Relaxed structures: Mg3HgSe4

Biaxial strain was applied to Mg3HgSe4 in the (111) plane. Positive strain is tensile. The atoms and the rest of the lattice relaxed, so that the only stress is the imposed one.

Mg3HgSe4 (P-43m), relaxed in PBEsol+D3(BJ) (SIESTA):
{"group": "P-43m", "cell": {"a": 5.973}, "sites": [["Hg", "1a", 0, 0, 0], ["Mg", "3c", 0, 0.5, 0.5], ["Se", "4e", 0.2573, 0.2573, 0.2573]]}

Mg3HgSe4 (P-43m), +0.8% biaxial strain in the (111) plane, relaxed in r2SCAN (VASP):
{"group": "R3m", "cell": {"a": 8.552, "c": 10.322}, "sites": [["Hg", "3a", 0, 0, 0.0014], ["Mg", "9b", 0.1667, 0.3335, 0.3342], ["Se", "3a", 0, 0, 0.741], ["Se", "9b", 0.172, 0.3441, 0.085]]}

Mg3HgSe4 (P-43m), +0.8% biaxial strain in the (111) plane, relaxed in PBEsol (VASP):
{"group": "R3m", "cell": {"a": 8.532, "c": 10.294}, "sites": [["Hg", "3a", 0, 0, 0.001], ["Mg", "9b", 0.0001, 0.5, 0.001], ["Se", "3a", 0, 0, 0.742], ["Se", "9b", 0.171, 0.3421, 0.0846]]}

Mg3HgSe4 (P-43m), +0.8% biaxial strain in the (111) plane, relaxed in PBEsol+D3(BJ) (SIESTA):
{"group": "R3m", "cell": {"a": 8.515, "c": 10.263}, "sites": [["Hg", "3a", 0, 0, 0.0018], ["Mg", "9b", 0.1668, 0.3335, 0.3343], ["Se", "3a", 0, 0, 0.7418], ["Se", "9b", 0.1715, 0.3429, 0.0845]]}

Mg3HgSe4 (P-43m), +1.6% biaxial strain in the (111) plane, relaxed in r2SCAN (VASP):
{"group": "R3m", "cell": {"a": 8.619, "c": 10.256}, "sites": [["Hg", "3a", 0, 0, 0.0027], ["Mg", "9b", 0.1668, 0.3336, 0.335], ["Se", "3a", 0, 0, 0.7402], ["Se", "9b", 0.172, 0.344, 0.0841]]}

Mg3HgSe4 (P-43m), +1.6% biaxial strain in the (111) plane, relaxed in PBEsol (VASP):
{"group": "R3m", "cell": {"a": 8.6, "c": 10.222}, "sites": [["Hg", "3a", 0, 0, 0.002], ["Mg", "9b", 0.0001, 0.5001, 0.002], ["Se", "3a", 0, 0, 0.7408], ["Se", "9b", 0.1709, 0.3417, 0.0837]]}

Mg3HgSe4 (P-43m), +1.6% biaxial strain in the (111) plane, relaxed in PBEsol+D3(BJ) (SIESTA):
{"group": "R3m", "cell": {"a": 8.582, "c": 10.179}, "sites": [["Hg", "3a", 0, 0, 0.0027], ["Mg", "9b", 0.1667, 0.3334, 0.3356], ["Se", "3a", 0, 0, 0.7403], ["Se", "9b", 0.1712, 0.3425, 0.0834]]}

Mg3HgSe4 (P-43m), +2.4% biaxial strain in the (111) plane, relaxed in r2SCAN (VASP):
{"group": "R3m", "cell": {"a": 8.687, "c": 10.191}, "sites": [["Hg", "3a", 0, 0, 0.0039], ["Mg", "9b", 0.1668, 0.3337, 0.3358], ["Se", "3a", 0, 0, 0.7393], ["Se", "9b", 0.1719, 0.3438, 0.0832]]}

Mg3HgSe4 (P-43m), +2.4% biaxial strain in the (111) plane, relaxed in PBEsol (VASP):
{"group": "R3m", "cell": {"a": 8.668, "c": 10.151}, "sites": [["Hg", "3a", 0, 0, 0.0029], ["Mg", "9b", 0.0002, 0.5001, 0.003], ["Se", "3a", 0, 0, 0.7396], ["Se", "9b", 0.1707, 0.3414, 0.0828]]}

Mg3HgSe4 (P-43m), +2.4% biaxial strain in the (111) plane, relaxed in PBEsol+D3(BJ) (SIESTA):
{"group": "R3m", "cell": {"a": 8.65, "c": 10.092}, "sites": [["Hg", "3a", 0, 0, 0.0038], ["Mg", "9b", 0, 0.5, 0.0035], ["Se", "3a", 0, 0, 0.7388], ["Se", "9b", 0.171, 0.342, 0.0823]]}

Mg3HgSe4 (P-43m), +2.4% biaxial strain in the (111) plane, other dimensions held, relaxed in r2SCAN (VASP):
{"group": "R3m", "cell": {"a": 8.687, "c": 10.39}, "sites": [["Hg", "3a", 0, 0, 0.0018], ["Mg", "9b", 0.1667, 0.3334, 0.3346], ["Se", "3a", 0, 0, 0.7408], ["Se", "9b", 0.1718, 0.3436, 0.0845]]}

Mg3HgSe4 (P-43m), +2.4% biaxial strain in the (111) plane, other dimensions held, relaxed in PBEsol (VASP):
{"group": "R3m", "cell": {"a": 8.668, "c": 10.367}, "sites": [["Hg", "3a", 0, 0, 0.0013], ["Mg", "9b", 0.0002, 0.5001, 0.0015], ["Se", "3a", 0, 0, 0.7418], ["Se", "9b", 0.1707, 0.3414, 0.0842]]}

Mg3HgSe4 (P-43m), +2.4% biaxial strain in the (111) plane, other dimensions held, relaxed in PBEsol+D3(BJ) (SIESTA):
{"group": "R3m", "cell": {"a": 8.65, "c": 10.346}, "sites": [["Hg", "3a", 0, 0, 0.0018], ["Mg", "9b", 0, 0.5, 0.0015], ["Se", "3a", 0, 0, 0.7415], ["Se", "9b", 0.1709, 0.3418, 0.0841]]}
